Relaxed structures: I-42d AgInSe2(101) on Pn-3m Cu2O(110)

2 cells of AgInSe2(101) on 3 of Cu2O(110), with [010] along [1-10]; the film is strained by −2.2% and −4.2% in the plane and +3.7% along its normal. The learned potential PET-MAD placed the film on the substrate, for up to three pairs of terminations. DFT then relaxed up to 6 Å on each side of the interface, with the rest of the substrate held and the rest of the film rigid, and the same atoms of each slab alone.

The interface (20 Ag, 96 Cu, 20 In, 48 O and 40 Se atoms), relaxed in r2SCAN+rVV10:
224
Lattice="0 5.996 0 -12.7194 0 0 0 0 64" pbc="T T F"
Cu -10.902 3.002 6.835
Cu -6.662 3.002 6.835
Cu -2.422 3.002 6.835
O -10.474 0.005 7.517
O -6.235 0.005 7.517
O -1.995 0.005 7.517
O -12.67 3.002 7.488
O -8.43 3.002 7.488
O -4.191 3.002 7.488
Cu -9.356 1.411 7.646
Cu -5.117 1.411 7.646
Cu -0.877 1.411 7.646
Cu -9.355 4.595 7.65
Cu -5.115 4.595 7.65
Cu -0.875 4.595 7.65
Cu -11.576 0.005 8.964
Cu -7.337 0.005 8.964
Cu -3.097 0.005 8.964
Cu -11.796 2.997 9.151
Cu -7.556 2.997 9.151
Cu -3.316 2.997 9.151
O -12.669 0.005 10.464
O -8.429 0.005 10.464
O -4.189 0.005 10.464
Cu -9.479 1.518 10.507
Cu -5.24 1.518 10.507
Cu -1 1.518 10.507
O -10.566 3.004 10.531
O -6.327 3.004 10.531
O -2.087 3.004 10.531
Cu -9.476 4.486 10.502
Cu -5.236 4.486 10.502
Cu -0.996 4.486 10.502
Cu -11.659 0 11.986
Cu -7.42 0 11.986
Cu -3.18 0 11.986
Cu -11.659 2.998 11.986
Cu -7.42 2.998 11.986
Cu -3.18 2.998 11.986
O -10.6 0 13.485
O -6.36 0 13.485
O -2.12 0 13.485
Cu -9.54 1.499 13.485
Cu -5.3 1.499 13.485
Cu -1.06 1.499 13.485
O -8.48 2.998 13.485
O -4.24 2.998 13.485
O 0 2.998 13.485
Cu -9.54 4.497 13.485
Cu -5.3 4.497 13.485
Cu -1.06 4.497 13.485
Cu -11.659 0 14.984
Cu -7.42 0 14.984
Cu -3.18 0 14.984
Cu -11.659 2.998 14.984
Cu -7.42 2.998 14.984
Cu -3.18 2.998 14.984
O -8.48 0 16.483
O -4.24 0 16.483
O 0 0 16.483
Cu -9.54 1.499 16.483
Cu -5.3 1.499 16.483
Cu -1.06 1.499 16.483
O -10.6 2.998 16.483
O -6.36 2.998 16.483
O -2.12 2.998 16.483
Cu -9.54 4.497 16.483
Cu -5.3 4.497 16.483
Cu -1.06 4.497 16.483
Cu -11.659 0 17.982
Cu -7.42 0 17.982
Cu -3.18 0 17.982
Cu -11.659 2.998 17.982
Cu -7.42 2.998 17.982
Cu -3.18 2.998 17.982
O -10.6 0 19.481
O -6.36 0 19.481
O -2.12 0 19.481
Cu -9.54 1.499 19.481
Cu -5.3 1.499 19.481
Cu -1.06 1.499 19.481
O -8.48 2.998 19.481
O -4.24 2.998 19.481
O 0 2.998 19.481
Cu -9.54 4.497 19.481
Cu -5.3 4.497 19.481
Cu -1.06 4.497 19.481
Cu -11.659 0 20.98
Cu -7.42 0 20.98
Cu -3.18 0 20.98
Cu -11.659 2.998 20.98
Cu -7.42 2.998 20.98
Cu -3.18 2.998 20.98
O -8.48 0 22.479
O -4.24 0 22.479
O 0 0 22.479
Cu -9.54 1.499 22.479
Cu -5.3 1.499 22.479
Cu -1.06 1.499 22.479
O -10.6 2.998 22.479
O -6.36 2.998 22.479
O -2.12 2.998 22.479
Cu -9.54 4.497 22.479
Cu -5.3 4.497 22.479
Cu -1.06 4.497 22.479
Cu -11.659 0 23.978
Cu -7.42 0 23.978
Cu -3.18 0 23.978
Cu -11.659 2.998 23.978
Cu -7.42 2.998 23.978
Cu -3.18 2.998 23.978
Cu -9.559 1.559 25.436
O -0.035 3.025 25.44
Cu -1.087 4.532 25.448
O -2.164 0.027 25.499
O -10.6 0.053 25.458
Cu -5.289 1.427 25.459
Cu -1.1 1.527 25.48
O -4.245 2.938 25.465
O -8.496 3.051 25.455
Cu -5.312 4.433 25.464
Cu -9.538 4.557 25.467
O -6.366 5.934 25.484
Cu -7.31 2.927 26.847
Cu -11.663 0.022 26.95
Cu -7.501 0.082 26.926
Cu -3.16 3.032 26.947
Cu -11.707 3.058 26.952
Cu -3.185 5.918 27.036
Cu -1.081 1.642 28.213
O -6.185 2.792 28.298
Cu -9.631 4.701 28.288
O -0.026 0.082 28.412
O -8.542 0.204 28.405
Cu -9.593 1.685 28.356
O -10.658 3.164 28.435
Cu -1.117 4.584 28.357
Cu -5.187 1.275 28.455
O -2.192 3.12 28.476
Cu -5.153 4.292 28.508
O -4.131 5.788 28.636
Cu -7.48 3.357 29.496
Cu -2.775 0.384 29.766
Ag -12.097 2.815 30.147
Ag -6.915 0.029 30.22
Cu -12.302 5.588 30.193
Ag -3.686 3.047 30.469
Ag -9.998 0.848 30.788
Se -8.8 4.275 31.027
Se -1.48 1.584 31.17
Se -5.605 1.535 31.948
Se -11.876 4.716 32.312
In -7.56 3.009 32.875
In -1.342 5.852 33.07
Se -3.346 4.275 33.247
Se -9.507 1.334 33.377
In -5.086 0.014 34.059
In -11.404 2.862 34.16
Se -0.75 1.531 34.944
Se -7.057 4.531 34.874
Ag -9.12 0.027 35.587
Ag -2.76 3.025 35.587
Se -4.692 1.381 36.255
Se -11.052 4.379 36.255
Ag -0.265 0.028 36.924
Ag -6.624 3.026 36.924
Se -8.527 1.397 37.724
Se -2.168 4.394 37.724
In -10.483 2.952 38.341
In -4.124 5.95 38.341
Se -12.41 1.405 39.077
Se -6.05 4.403 39.077
In -1.618 2.954 39.809
In -7.978 5.952 39.809
Se -3.57 1.395 40.427
Se -9.93 4.393 40.427
Ag -11.829 0.027 41.226
Ag -5.469 3.025 41.226
Se -7.402 1.381 41.895
Se -1.042 4.379 41.895
Ag -2.974 0.028 42.564
Ag -9.334 3.026 42.564
Se -11.237 1.397 43.363
Se -4.877 4.394 43.363
In -0.473 2.952 43.98
In -6.833 5.95 43.98
Se -2.4 1.405 44.716
Se -8.76 4.403 44.716
In -4.328 2.954 45.448
In -10.687 5.952 45.448
Se -6.28 1.395 46.066
Se -12.639 4.393 46.066
Ag -1.819 0.027 46.865
Ag -8.179 3.025 46.865
Se -10.111 1.381 47.534
Se -3.752 4.379 47.534
Ag -5.684 0.028 48.203
Ag -12.043 3.026 48.203
Se -1.227 1.397 49.003
Se -7.587 4.394 49.003
In -3.183 2.952 49.62
In -9.542 5.95 49.62
Se -5.109 1.405 50.355
Se -11.469 4.403 50.355
In -7.037 2.954 51.087
In -0.677 5.952 51.087
Se -8.989 1.395 51.706
Se -2.63 4.393 51.706
Ag -10.956 2.961 52.534
Ag -4.596 5.959 52.534
Se -0.209 1.357 53.199
Se -6.569 4.355 53.199
Ag -8.27 0.27 53.94
Ag -1.911 3.268 53.94
Se -3.964 1.6 54.478
Se -10.324 4.598 54.478
In -6.075 2.904 55.326
In -12.435 5.902 55.326
In -10.011 2.546 55.934
In -3.652 5.544 55.934
Se -7.832 1.296 56.286
Se -1.472 4.294 56.286
Se -11.925 1.569 57.204
Se -5.565 4.567 57.204

The strained slab of I-42d AgInSe2(101) alone (20 Ag, 20 In and 40 Se atoms), relaxed in r2SCAN+rVV10:
80
Lattice="0 5.996 0 -12.7194 0 0 0 0 40.32" pbc="T T F"
Se -1.907 0.956 6.681
Se -8.266 3.955 6.682
Ag -0.42 2.779 7.423
Ag -6.78 5.777 7.422
Ag -3.189 2.663 8.088
Ag -9.549 5.662 8.088
Se -5.589 1.594 8.613
Se -11.949 4.592 8.614
In -1.358 0.077 9.026
In -7.717 3.075 9.026
Se -9.607 1.499 9.885
Se -3.247 4.496 9.885
In -11.609 2.981 10.625
In -5.25 5.979 10.625
Se -0.858 1.439 11.2
Se -7.218 4.437 11.2
Ag -9.133 0.082 12.022
Ag -2.773 3.08 12.022
Se -4.706 1.436 12.69
Se -11.066 4.434 12.69
Ag -0.278 0.083 13.36
Ag -6.638 3.081 13.36
Se -8.541 1.452 14.159
Se -2.181 4.449 14.159
In -4.137 0.009 14.777
In -10.497 3.007 14.777
Se -12.424 1.46 15.512
Se -6.064 4.458 15.512
In -7.991 0.011 16.244
In -1.632 3.009 16.244
Se -3.584 1.45 16.862
Se -9.944 4.447 16.862
Ag -11.843 0.082 17.661
Ag -5.483 3.08 17.661
Se -7.415 1.436 18.33
Se -1.056 4.434 18.33
Ag -2.988 0.083 18.999
Ag -9.347 3.081 18.999
Se -11.25 1.452 19.799
Se -4.891 4.449 19.799
In -6.846 0.009 20.416
In -0.487 3.007 20.416
Se -2.414 1.46 21.151
Se -8.773 4.458 21.151
In -10.701 0.011 21.884
In -4.341 3.009 21.884
Se -6.293 1.45 22.502
Se -12.653 4.447 22.502
Ag -1.833 0.082 23.301
Ag -8.192 3.08 23.301
Se -10.125 1.436 23.969
Se -3.765 4.434 23.969
Ag -5.697 0.083 24.638
Ag -12.057 3.081 24.638
Se -1.24 1.452 25.438
Se -7.6 4.449 25.438
In -9.556 0.009 26.055
In -3.196 3.007 26.055
Se -5.123 1.46 26.791
Se -11.483 4.458 26.791
In -0.691 0.011 27.523
In -7.051 3.009 27.523
Se -9.003 1.45 28.141
Se -2.643 4.447 28.141
Ag -4.61 0.018 28.97
Ag -10.969 3.016 28.97
Se -0.222 1.412 29.634
Se -6.582 4.41 29.634
Ag -8.284 0.325 30.376
Ag -1.924 3.323 30.376
Se -3.978 1.655 30.913
Se -10.338 4.653 30.913
In -6.089 2.959 31.762
In -12.449 5.957 31.762
In -10.025 2.601 32.369
In -3.665 5.599 32.369
Se -7.845 1.351 32.721
Se -1.486 4.349 32.721
Se -11.938 1.624 33.639
Se -5.578 4.622 33.639

The interface (20 Ag, 96 Cu, 20 In, 48 O and 40 Se atoms), relaxed in r2SCAN+rVV10:
224
Lattice="0 5.996 0 -12.7194 0 0 0 0 64" pbc="T T F"
Cu -10.902 3.002 6.648
Cu -6.662 3.002 6.648
Cu -2.422 3.002 6.648
O -10.474 0.005 7.331
O -6.235 0.005 7.331
O -1.995 0.005 7.331
O -12.67 3.002 7.301
O -8.43 3.002 7.301
O -4.191 3.002 7.301
Cu -9.356 1.411 7.459
Cu -5.117 1.411 7.459
Cu -0.877 1.411 7.459
Cu -9.355 4.595 7.464
Cu -5.115 4.595 7.464
Cu -0.875 4.595 7.464
Cu -11.576 0.005 8.777
Cu -7.337 0.005 8.777
Cu -3.097 0.005 8.777
Cu -11.796 2.997 8.964
Cu -7.556 2.997 8.964
Cu -3.316 2.997 8.964
O -12.669 0.005 10.277
O -8.429 0.005 10.277
O -4.189 0.005 10.277
Cu -9.479 1.518 10.32
Cu -5.24 1.518 10.32
Cu -1 1.518 10.32
O -10.566 3.004 10.344
O -6.327 3.004 10.344
O -2.087 3.004 10.344
Cu -9.476 4.486 10.315
Cu -5.236 4.486 10.315
Cu -0.996 4.486 10.315
Cu -11.659 0 11.8
Cu -7.42 0 11.8
Cu -3.18 0 11.8
Cu -11.659 2.998 11.8
Cu -7.42 2.998 11.8
Cu -3.18 2.998 11.8
O -10.6 0 13.299
O -6.36 0 13.299
O -2.12 0 13.299
Cu -9.54 1.499 13.299
Cu -5.3 1.499 13.299
Cu -1.06 1.499 13.299
O -8.48 2.998 13.299
O -4.24 2.998 13.299
O 0 2.998 13.299
Cu -9.54 4.497 13.299
Cu -5.3 4.497 13.299
Cu -1.06 4.497 13.299
Cu -11.659 0 14.797
Cu -7.42 0 14.797
Cu -3.18 0 14.797
Cu -11.659 2.998 14.797
Cu -7.42 2.998 14.797
Cu -3.18 2.998 14.797
O -8.48 0 16.296
O -4.24 0 16.296
O 0 0 16.296
Cu -9.54 1.499 16.296
Cu -5.3 1.499 16.296
Cu -1.06 1.499 16.296
O -10.6 2.998 16.296
O -6.36 2.998 16.296
O -2.12 2.998 16.296
Cu -9.54 4.497 16.296
Cu -5.3 4.497 16.296
Cu -1.06 4.497 16.296
Cu -11.659 0 17.795
Cu -7.42 0 17.795
Cu -3.18 0 17.795
Cu -11.659 2.998 17.795
Cu -7.42 2.998 17.795
Cu -3.18 2.998 17.795
O -10.6 0 19.294
O -6.36 0 19.294
O -2.12 0 19.294
Cu -9.54 1.499 19.294
Cu -5.3 1.499 19.294
Cu -1.06 1.499 19.294
O -8.48 2.998 19.294
O -4.24 2.998 19.294
O 0 2.998 19.294
Cu -9.54 4.497 19.294
Cu -5.3 4.497 19.294
Cu -1.06 4.497 19.294
Cu -11.659 0 20.793
Cu -7.42 0 20.793
Cu -3.18 0 20.793
Cu -11.659 2.998 20.793
Cu -7.42 2.998 20.793
Cu -3.18 2.998 20.793
O -8.48 0 22.292
O -4.24 0 22.292
O 0 0 22.292
Cu -9.54 1.499 22.292
Cu -5.3 1.499 22.292
Cu -1.06 1.499 22.292
O -10.6 2.998 22.292
O -6.36 2.998 22.292
O -2.12 2.998 22.292
Cu -9.54 4.497 22.292
Cu -5.3 4.497 22.292
Cu -1.06 4.497 22.292
Cu -11.659 0 23.791
Cu -7.42 0 23.791
Cu -3.18 0 23.791
Cu -11.659 2.998 23.791
Cu -7.42 2.998 23.791
Cu -3.18 2.998 23.791
Cu -1.018 4.451 25.228
O -2.06 5.96 25.218
O -10.57 0.104 25.266
Cu -5.312 1.441 25.275
Cu -1.021 1.471 25.279
Cu -9.526 1.623 25.288
O -12.674 2.958 25.31
O -4.266 2.953 25.255
O -8.432 3.105 25.32
Cu -5.327 4.447 25.303
Cu -9.485 4.614 25.296
O -6.388 5.943 25.3
Cu -11.779 0.011 26.66
Cu -3.195 5.929 26.659
Cu -7.457 0.102 26.795
Cu -3.285 2.908 26.816
Cu -7.37 2.983 26.832
Cu -11.587 3.167 26.783
Cu -5.291 1.416 28.082
Cu -1.274 1.36 28.084
Cu -9.536 1.815 28.102
Cu -1.208 4.327 28.081
O -4.302 5.852 28.11
O -0.174 5.851 28.107
O -10.504 3.353 28.233
Cu -5.394 4.33 28.218
Cu -9.585 4.93 28.21
O -8.456 0.35 28.297
O -2.283 2.874 28.31
O -6.439 2.807 28.404
Cu -11.402 0.481 29.271
Cu -2.907 5.763 29.374
Cu -7.399 1.568 29.727
Se -12.491 2.34 30.379
Se -6.327 5.533 30.521
In -10.665 4.23 30.58
Se -8.793 2.449 31.42
Se -1.967 5.335 31.43
In -4.261 0.601 31.55
In -6.956 3.894 32.442
In -0.114 0.998 32.505
Se -4.763 2.572 33.076
Se -11.042 5.264 33.074
Ag -2.837 4.276 33.648
Ag -9.26 1.123 33.657
Se -1.067 2.396 34.451
Se -7.315 5.428 34.499
Ag -5.301 1.02 35.112
Ag -11.766 3.901 35.173
Se -9.743 2.389 35.937
Se -3.383 5.387 35.937
In -1.427 0.946 36.554
In -7.787 3.944 36.554
Se -5.86 2.397 37.29
Se -12.22 5.395 37.29
In -10.292 0.948 38.022
In -3.933 3.946 38.022
Se -1.98 2.387 38.64
Se -8.34 5.385 38.64
Ag -6.441 1.02 39.439
Ag -0.082 4.018 39.439
Se -10.868 2.374 40.108
Se -4.509 5.372 40.108
Ag -2.577 1.021 40.777
Ag -8.936 4.019 40.777
Se -7.033 2.389 41.576
Se -0.673 5.387 41.576
In -11.437 0.946 42.193
In -5.078 3.944 42.193
Se -3.151 2.397 42.929
Se -9.51 5.395 42.929
In -7.583 0.948 43.661
In -1.223 3.946 43.661
Se -11.99 2.387 44.279
Se -5.631 5.385 44.279
Ag -3.732 1.02 45.078
Ag -10.091 4.018 45.078
Se -8.159 2.374 45.747
Se -1.799 5.372 45.747
Ag -12.586 1.021 46.416
Ag -6.227 4.019 46.416
Se -4.324 2.389 47.216
Se -10.683 5.387 47.216
In -8.728 0.946 47.833
In -2.368 3.944 47.833
Se -0.441 2.397 48.568
Se -6.801 5.395 48.568
In -4.873 0.948 49.3
In -11.233 3.946 49.3
Se -9.281 2.387 49.919
Se -2.921 5.385 49.919
Ag -1.022 1.02 50.718
Ag -7.382 4.018 50.718
Se -5.45 2.374 51.386
Se -11.809 5.372 51.386
Ag -9.877 1.021 52.055
Ag -3.517 4.019 52.055
Se -1.606 2.379 52.874
Se -7.966 5.377 52.874
In -5.999 0.922 53.451
In -12.359 3.92 53.451
Se -10.359 2.437 54.193
Se -3.999 5.434 54.193
In -2.107 1.014 55.045
In -8.467 4.012 55.045
Se -6.335 2.536 55.463
Se -12.695 5.534 55.463
Ag -10.292 0.607 55.994
Ag -3.933 3.605 55.994
Ag -7.52 0.716 56.644
Ag -1.161 3.714 56.644
Se -2.645 1.895 57.394
Se -9.004 4.893 57.394

The strained slab of I-42d AgInSe2(101) alone (20 Ag, 20 In and 40 Se atoms), relaxed in r2SCAN+rVV10:
80
Lattice="0 5.996 0 -12.7194 0 0 0 0 40.32" pbc="T T F"
Se -12.64 2.573 6.683
Se -6.279 5.569 6.683
Se -8.549 2.3 7.598
Se -2.188 5.297 7.599
In -4.368 0.552 7.953
In -10.729 3.551 7.953
In -0.431 0.909 8.562
In -6.791 3.906 8.562
Se -4.683 2.603 9.413
Se -11.043 5.602 9.412
Ag -8.991 1.28 9.945
Ag -2.631 4.277 9.945
Se -0.933 2.361 10.688
Se -7.293 5.359 10.687
Ag -5.325 0.967 11.355
Ag -11.684 3.966 11.354
Se -9.713 2.4 12.18
Se -3.353 5.398 12.18
In -1.398 0.958 12.797
In -7.757 3.955 12.797
Se -5.83 2.409 13.533
Se -12.19 5.407 13.533
In -10.263 0.96 14.265
In -3.903 3.958 14.265
Se -1.951 2.398 14.883
Se -8.31 5.396 14.883
Ag -6.411 1.031 15.683
Ag -0.052 4.029 15.683
Se -10.839 2.385 16.351
Se -4.479 5.383 16.351
Ag -2.547 1.032 17.02
Ag -8.907 4.03 17.02
Se -7.004 2.4 17.82
Se -0.644 5.398 17.82
In -11.408 0.958 18.437
In -5.048 3.955 18.437
Se -3.121 2.409 19.172
Se -9.481 5.407 19.172
In -7.553 0.96 19.905
In -1.194 3.958 19.905
Se -11.961 2.398 20.523
Se -5.601 5.396 20.523
Ag -3.702 1.031 21.322
Ag -10.062 4.029 21.322
Se -8.129 2.385 21.99
Se -1.77 5.383 21.99
Ag -12.557 1.032 22.659
Ag -6.197 4.03 22.659
Se -4.294 2.4 23.459
Se -10.654 5.398 23.459
In -8.698 0.958 24.076
In -2.338 3.955 24.076
Se -0.412 2.409 24.812
Se -6.771 5.407 24.812
In -4.844 0.96 25.544
In -11.203 3.958 25.544
Se -9.251 2.398 26.162
Se -2.892 5.396 26.162
Ag -0.993 1.031 26.961
Ag -7.352 4.029 26.961
Se -5.42 2.385 27.63
Se -11.78 5.383 27.63
Ag -9.847 1.032 28.299
Ag -3.488 4.03 28.299
Se -1.577 2.39 29.117
Se -7.936 5.388 29.117
In -5.969 0.933 29.695
In -12.329 3.931 29.695
Se -10.329 2.448 30.437
Se -3.969 5.446 30.437
In -2.078 1.025 31.289
In -8.437 4.023 31.289
Se -6.305 2.547 31.706
Se -12.665 5.545 31.706
Ag -10.263 0.618 32.237
Ag -3.903 3.616 32.237
Ag -7.491 0.727 32.888
Ag -1.131 3.725 32.888
Se -2.615 1.906 33.637
Se -8.975 4.904 33.637
